Relaxed structures from a DFT study of these cases:
- the reaction Cu* + CH3COOH(g) → Cu(CH3COO)* + 0.5 H2(g) at the added Cu atom (originally bonded to 3 Cu) on Cu(111) with an adatom
- the reaction Cu(CH3COO)* → Cu(CH3COO)(g) at the added Cu atom (originally bonded to 3 Cu) on Cu(111) with an adatom
- the reaction Cu* + CH3COOH(g) → Cu(CH3COO)(g) + 0.5 H2(g) at the added Cu atom (originally bonded to 3 Cu) on Cu(111) with an adatom
- the etch reaction Cu(s) + CH3COOH(g) → Cu(CH3COO)(g) + 0.5 H2(g) of bulk Cu (Fm-3m)
- the added Cu atom (originally bonded to 3 Cu) carrying 1 CH3COO on Cu(111) with an adatom

They can include metastable forms and reference structures, such as a clean host or a free molecule. Learned potentials proposed many of the starting structures, and made any amorphous part.

A slab (2 C, 76 Cu, 3 H and 2 O atoms), relaxed in r2SCAN+rVV10 with the first 25 atoms held:
83
Lattice="12.5875 0 0 6.2938 10.9011 0 0 0 25" pbc="T T F"
Cu 1.259 0.727 6
Cu 3.776 0.727 6
Cu 6.294 0.727 6
Cu 8.811 0.727 6
Cu 11.329 0.727 6
Cu 2.518 2.907 6
Cu 5.035 2.907 6
Cu 7.553 2.907 6
Cu 10.07 2.907 6
Cu 12.588 2.907 6
Cu 3.776 5.087 6
Cu 6.294 5.087 6
Cu 8.811 5.087 6
Cu 11.329 5.087 6
Cu 13.846 5.087 6
Cu 5.035 7.267 6
Cu 7.553 7.267 6
Cu 10.07 7.267 6
Cu 12.588 7.267 6
Cu 15.105 7.267 6
Cu 6.294 9.448 6
Cu 8.811 9.448 6
Cu 11.329 9.448 6
Cu 13.846 9.448 6
Cu 16.364 9.448 6
Cu 2.519 1.454 8.029
Cu 5.036 1.454 8.03
Cu 7.554 1.457 8.039
Cu 10.066 1.458 8.04
Cu 12.589 1.453 8.03
Cu 3.777 3.635 8.029
Cu 6.298 3.636 8.032
Cu 8.806 3.633 8.016
Cu 11.331 3.632 8.026
Cu 13.849 3.636 8.029
Cu 5.039 5.813 8.039
Cu 7.549 5.81 8.016
Cu 10.086 5.823 8.05
Cu 15.104 5.813 8.032
Cu 6.295 7.989 8.04
Cu 8.81 7.997 8.025
Cu 13.842 7.992 8.037
Cu 16.363 7.993 8.031
Cu 7.552 10.176 8.03
Cu 10.073 10.176 8.028
Cu 12.586 10.173 8.032
Cu 15.104 10.175 8.031
Cu 17.621 10.174 8.033
Cu 12.569 5.822 8.075
Cu 11.327 7.975 8.075
Cu 10.081 4.314 10.027
Cu 8.777 6.574 10.025
Cu 2.516 0.008 10.067
Cu 5.035 0.006 10.064
Cu 7.556 0.007 10.069
Cu 10.069 0 10.067
Cu 12.586 -0.001 10.065
Cu 1.265 2.175 10.067
Cu 3.777 2.181 10.063
Cu 6.289 2.179 10.065
Cu 8.806 2.187 10.092
Cu 11.336 2.164 10.066
Cu 12.604 4.331 10.055
Cu 2.522 4.358 10.064
Cu 5.032 4.357 10.065
Cu 7.543 4.354 10.08
Cu 3.783 6.54 10.069
Cu 6.297 6.533 10.092
Cu 13.873 6.541 10.061
Cu 5.035 8.72 10.067
Cu 7.542 8.736 10.066
Cu 12.601 8.744 10.061
Cu 15.112 8.725 10.065
Cu 10.052 8.75 10.054
Cu 11.301 6.524 10.222
Cu 8.881 5.13 11.889
O 11.598 6.722 12.16
C 11.007 6.397 13.228
O 9.918 5.758 13.32
H 12.006 7.834 14.446
C 11.679 6.798 14.513
H 12.572 6.184 14.639
H 11.019 6.653 15.363

A slab (2 C, 76 Cu, 3 H and 2 O atoms), relaxed in r2SCAN+rVV10 with the first 25 atoms held:
83
Lattice="12.5875 0 0 6.2938 10.9011 0 0 0 25" pbc="T T F"
Cu 1.259 0.727 6
Cu 3.776 0.727 6
Cu 6.294 0.727 6
Cu 8.811 0.727 6
Cu 11.329 0.727 6
Cu 2.518 2.907 6
Cu 5.035 2.907 6
Cu 7.553 2.907 6
Cu 10.07 2.907 6
Cu 12.588 2.907 6
Cu 3.776 5.087 6
Cu 6.294 5.087 6
Cu 8.811 5.087 6
Cu 11.329 5.087 6
Cu 13.846 5.087 6
Cu 5.035 7.267 6
Cu 7.553 7.267 6
Cu 10.07 7.267 6
Cu 12.588 7.267 6
Cu 15.105 7.267 6
Cu 6.294 9.448 6
Cu 8.811 9.448 6
Cu 11.329 9.448 6
Cu 13.846 9.448 6
Cu 16.364 9.448 6
Cu 2.521 1.451 8.028
Cu 12.585 1.451 8.028
Cu 3.771 3.632 8.028
Cu 6.289 3.619 8.034
Cu 8.813 3.623 8.03
Cu 11.333 3.634 8.026
Cu 13.847 3.632 8.031
Cu 5.041 5.813 8.036
Cu 7.555 5.828 8.007
Cu 10.07 5.819 8.017
Cu 12.582 5.814 8.041
Cu 15.106 5.814 8.033
Cu 6.295 7.995 8.037
Cu 8.811 7.989 8.037
Cu 11.327 7.99 8.04
Cu 13.846 7.993 8.031
Cu 16.365 7.994 8.031
Cu 7.552 10.174 8.03
Cu 10.069 10.173 8.027
Cu 12.586 10.173 8.033
Cu 15.107 10.177 8.033
Cu 17.622 10.177 8.029
Cu 5.048 1.455 8.056
Cu 7.555 1.46 8.072
Cu 10.049 1.467 8.072
Cu 7.512 4.397 9.979
Cu 10.115 4.374 10.037
Cu 1.263 2.175 10.062
Cu 3.765 2.177 10.072
Cu 6.258 2.171 10.126
Cu 11.349 2.178 10.066
Cu 2.517 4.36 10.067
Cu 5.012 4.365 10.058
Cu 12.604 4.358 10.067
Cu 3.778 6.54 10.067
Cu 6.299 6.547 10.085
Cu 8.824 6.548 10.097
Cu 11.324 6.537 10.094
Cu 13.847 6.537 10.067
Cu 5.039 8.719 10.066
Cu 7.554 8.724 10.066
Cu 10.068 8.722 10.066
Cu 12.583 8.704 10.07
Cu 15.111 8.707 10.067
Cu 13.844 10.845 10.05
Cu 6.296 10.899 10.064
Cu 8.81 10.899 10.063
Cu 11.317 10.882 10.062
Cu 16.374 10.889 10.062
Cu 8.835 2.212 10.165
O 7.64 2.045 11.847
Cu 8.756 4.956 11.891
C 7.549 2.667 12.966
O 8.1 3.765 13.223
H 5.65 2.097 13.687
C 6.692 2.024 14.014
H 6.928 0.963 14.09
H 6.805 2.521 14.973

A slab (2 C, 76 Cu, 3 H and 2 O atoms), relaxed in r2SCAN+rVV10 with the first 25 atoms held:
83
Lattice="12.5875 0 0 6.2938 10.9011 0 0 0 25" pbc="T T F"
Cu 1.259 0.727 6
Cu 3.776 0.727 6
Cu 6.294 0.727 6
Cu 8.811 0.727 6
Cu 11.329 0.727 6
Cu 2.518 2.907 6
Cu 5.035 2.907 6
Cu 7.553 2.907 6
Cu 10.07 2.907 6
Cu 12.588 2.907 6
Cu 3.776 5.087 6
Cu 6.294 5.087 6
Cu 8.811 5.087 6
Cu 11.329 5.087 6
Cu 13.846 5.087 6
Cu 5.035 7.267 6
Cu 7.553 7.267 6
Cu 10.07 7.267 6
Cu 12.588 7.267 6
Cu 15.105 7.267 6
Cu 6.294 9.448 6
Cu 8.811 9.448 6
Cu 11.329 9.448 6
Cu 13.846 9.448 6
Cu 16.364 9.448 6
Cu 2.517 1.457 8.029
Cu 5.031 1.45 8.029
Cu 7.555 1.459 8.037
Cu 10.071 1.455 8.037
Cu 12.587 1.453 8.031
Cu 6.279 3.636 8.032
Cu 8.824 3.629 8.007
Cu 11.325 3.636 8.036
Cu 13.845 3.634 8.028
Cu 7.544 5.822 8.031
Cu 10.074 5.811 8.017
Cu 12.583 5.814 8.04
Cu 15.104 5.813 8.034
Cu 8.814 7.997 8.028
Cu 11.327 7.99 8.041
Cu 13.845 7.995 8.031
Cu 16.367 7.994 8.034
Cu 7.55 10.173 8.028
Cu 10.069 10.175 8.031
Cu 12.588 10.175 8.033
Cu 15.106 10.176 8.031
Cu 17.624 10.173 8.029
Cu 3.783 3.643 8.054
Cu 5.041 5.814 8.072
Cu 6.295 7.969 8.073
Cu 7.56 4.308 9.98
Cu 8.846 6.571 10.04
Cu 2.516 0.006 10.063
Cu 5.034 0 10.067
Cu 7.553 0.003 10.067
Cu 10.07 0.005 10.066
Cu 12.587 0.003 10.064
Cu 3.768 2.173 10.072
Cu 6.286 2.159 10.06
Cu 8.819 2.184 10.087
Cu 11.333 2.18 10.067
Cu 13.844 2.18 10.064
Cu 5.011 4.335 10.119
Cu 10.084 4.366 10.094
Cu 12.588 4.358 10.066
Cu 15.085 4.36 10.063
Cu 11.323 6.538 10.094
Cu 13.831 6.545 10.071
Cu 16.316 6.565 10.054
Cu 7.562 8.739 10.066
Cu 10.076 8.736 10.067
Cu 12.585 8.724 10.067
Cu 15.096 8.733 10.067
Cu 17.617 8.737 10.062
Cu 6.332 6.543 10.168
Cu 8.673 5.091 11.889
O 5.599 5.659 11.87
C 6.098 5.287 12.99
O 7.326 5.165 13.227
H 4.447 4.182 13.728
C 5.116 4.972 14.078
H 4.496 5.849 14.268
H 5.622 4.66 14.987

A slab (2 C, 76 Cu, 3 H and 2 O atoms), relaxed in r2SCAN+rVV10 with the first 25 atoms held:
83
Lattice="12.5875 0 0 6.2938 10.9011 0 0 0 25" pbc="T T F"
Cu 1.259 0.727 6
Cu 3.776 0.727 6
Cu 6.294 0.727 6
Cu 8.811 0.727 6
Cu 11.329 0.727 6
Cu 2.518 2.907 6
Cu 5.035 2.907 6
Cu 7.553 2.907 6
Cu 10.07 2.907 6
Cu 12.588 2.907 6
Cu 3.776 5.087 6
Cu 6.294 5.087 6
Cu 8.811 5.087 6
Cu 11.329 5.087 6
Cu 13.846 5.087 6
Cu 5.035 7.267 6
Cu 7.553 7.267 6
Cu 10.07 7.267 6
Cu 12.588 7.267 6
Cu 15.105 7.267 6
Cu 6.294 9.448 6
Cu 8.811 9.448 6
Cu 11.329 9.448 6
Cu 13.846 9.448 6
Cu 16.364 9.448 6
Cu 2.519 1.452 8.03
Cu 5.037 1.455 8.03
Cu 7.555 1.454 8.03
Cu 10.071 1.456 8.039
Cu 12.584 1.457 8.04
Cu 3.779 3.635 8.029
Cu 6.296 3.635 8.03
Cu 8.817 3.637 8.035
Cu 11.323 3.633 8.016
Cu 13.848 3.631 8.025
Cu 5.033 5.813 8.033
Cu 7.556 5.814 8.039
Cu 10.066 5.81 8.016
Cu 12.604 5.824 8.05
Cu 6.293 7.993 8.032
Cu 8.813 7.989 8.04
Cu 11.328 7.997 8.025
Cu 16.359 7.991 8.038
Cu 7.551 10.174 8.033
Cu 10.07 10.176 8.03
Cu 12.591 10.176 8.029
Cu 15.104 10.173 8.033
Cu 17.621 10.174 8.032
Cu 15.087 5.822 8.075
Cu 13.844 7.975 8.075
Cu 12.599 4.312 10.025
Cu 11.293 6.575 10.026
Cu -0.001 0 10.068
Cu 2.516 -0.001 10.066
Cu 5.034 0.008 10.067
Cu 7.553 0.006 10.064
Cu 10.073 0.006 10.07
Cu 1.267 2.163 10.066
Cu 3.783 2.175 10.067
Cu 6.295 2.181 10.064
Cu 8.808 2.18 10.066
Cu 11.324 2.186 10.091
Cu 2.534 4.33 10.054
Cu 5.041 4.357 10.065
Cu 7.55 4.358 10.066
Cu 10.064 4.357 10.087
Cu 3.803 6.54 10.062
Cu 6.301 6.54 10.07
Cu 8.814 6.534 10.092
Cu 5.042 8.725 10.065
Cu 7.552 8.72 10.068
Cu 10.059 8.736 10.066
Cu 15.118 8.744 10.062
Cu 12.569 8.75 10.055
Cu 13.816 6.523 10.221
Cu 11.418 5.137 11.892
O 14.145 6.697 12.155
C 13.57 6.357 13.228
O 12.473 5.732 13.325
H 15.269 6.313 14.504
C 14.265 6.739 14.506
H 14.378 7.824 14.536
H 13.711 6.395 15.375

A molecule (2 C, 1 Cu, 3 H and 2 O atoms), relaxed in r2SCAN+rVV10:
8
pbc="F F F"
Cu -0.608 0.713 -2.597
O 0.699 0.882 -1.048
C -0.078 0.098 -0.426
C 0.233 -0.28 0.994
O -1.131 -0.355 -0.972
H 1.304 -0.235 1.175
H -0.255 0.443 1.651
H -0.164 -1.265 1.222
